Relaxed point defects in MnRh2Ga3 (P-3m1)

Each is one defect in a periodic cell, named by the atoms that it adds and removes. Nearby atoms may have rearranged, and its site needn't be the most stable one. Unless it was free, the lattice is the bulk crystal's, which may come from another functional.

One Mn vacancy (Ga48Mn15Rh32, net moment 4.2 μB), relaxed in r2SCAN:
95
Lattice="-8.6548 7.3212 0.1197 -8.6548 -7.3212 -0.1197 0 7.4913 10.6549" pbc="T T T"
Ga -10.837 3.646 0.072
Ga -6.473 3.646 0.072
Ga -8.655 7.326 0.269
Rh -8.655 -4.809 0.792
Rh -10.801 -1.183 0.936
Rh -6.509 -1.183 0.936
Rh -13.076 2.404 1.016
Rh -4.234 2.404 1.016
Rh -8.655 2.506 1.028
Rh -10.873 6.064 1.003
Rh -6.437 6.064 1.003
Ga -8.655 -2.399 1.642
Ga -12.948 -2.438 1.657
Ga -4.362 -2.438 1.657
Ga -10.846 1.278 1.726
Ga -6.464 1.278 1.726
Ga -15.312 1.152 1.76
Ga -1.998 1.152 1.76
Ga -8.655 5.081 1.846
Mn -13.055 0.043 2.634
Mn -8.655 0.043 2.634
Mn -4.255 0.043 2.634
Mn -15.189 3.634 2.677
Mn -2.121 3.634 2.677
Mn -10.776 3.772 2.71
Mn -6.534 3.772 2.71
Ga -10.846 -1.193 3.541
Ga -6.464 -1.193 3.541
Ga -12.948 2.523 3.611
Ga -8.655 2.484 3.626
Ga -4.362 2.523 3.611
Ga -10.653 6.254 3.627
Ga -6.657 6.254 3.627
Ga -8.655 9.647 3.661
Rh -8.655 -2.421 4.24
Rh -10.801 1.268 4.332
Rh -6.509 1.268 4.332
Rh -15.091 1.342 4.385
Rh -2.218 1.342 4.385
Rh -12.888 5.002 4.371
Rh -4.421 5.002 4.371
Rh -8.655 4.894 4.476
Ga -8.655 7.401 5.238
Ga -8.655 0.031 5.275
Ga -10.812 3.731 5.342
Ga -6.497 3.731 5.342
Ga -15.128 3.761 5.315
Ga -2.182 3.761 5.315
Ga -12.984 7.4 5.389
Ga -4.325 7.4 5.389
Rh -12.972 2.533 6.234
Rh -4.337 2.533 6.234
Rh -8.655 2.46 6.261
Rh -15.15 6.165 6.295
Rh -10.791 6.203 6.31
Rh -6.518 6.203 6.31
Rh -2.16 6.165 6.295
Rh -8.655 9.817 6.364
Ga -8.655 -2.353 6.915
Ga -10.824 1.315 6.981
Ga -6.485 1.315 6.981
Ga -12.972 4.998 7.022
Ga -4.338 4.998 7.022
Ga -8.655 4.96 7.052
Ga -10.826 8.66 7.106
Ga -6.484 8.66 7.106
Mn -8.655 0.133 7.96
Mn -15.135 3.788 7.961
Mn -10.844 3.788 7.961
Mn -6.465 3.788 7.961
Mn -2.175 3.788 7.961
Mn -12.982 7.449 8.021
Mn -8.655 7.443 7.963
Mn -4.327 7.449 8.021
Ga -8.655 2.616 8.871
Ga -15.139 6.237 8.937
Ga -2.171 6.237 8.937
Ga -10.824 6.261 8.942
Ga -6.485 6.261 8.942
Ga -12.993 9.899 9.02
Ga -8.655 9.93 9.007
Ga -4.317 9.899 9.02
Rh -10.791 1.373 9.612
Rh -6.518 1.373 9.612
Rh -12.972 5.044 9.689
Rh -4.337 5.044 9.689
Rh -8.655 5.117 9.661
Rh -10.815 8.732 9.747
Rh -6.495 8.732 9.747
Rh -8.655 12.402 9.798
Ga -10.812 3.846 10.581
Ga -6.497 3.846 10.581
Ga -8.655 7.545 10.648
Ga -12.98 7.498 10.653
Ga -4.33 7.498 10.653
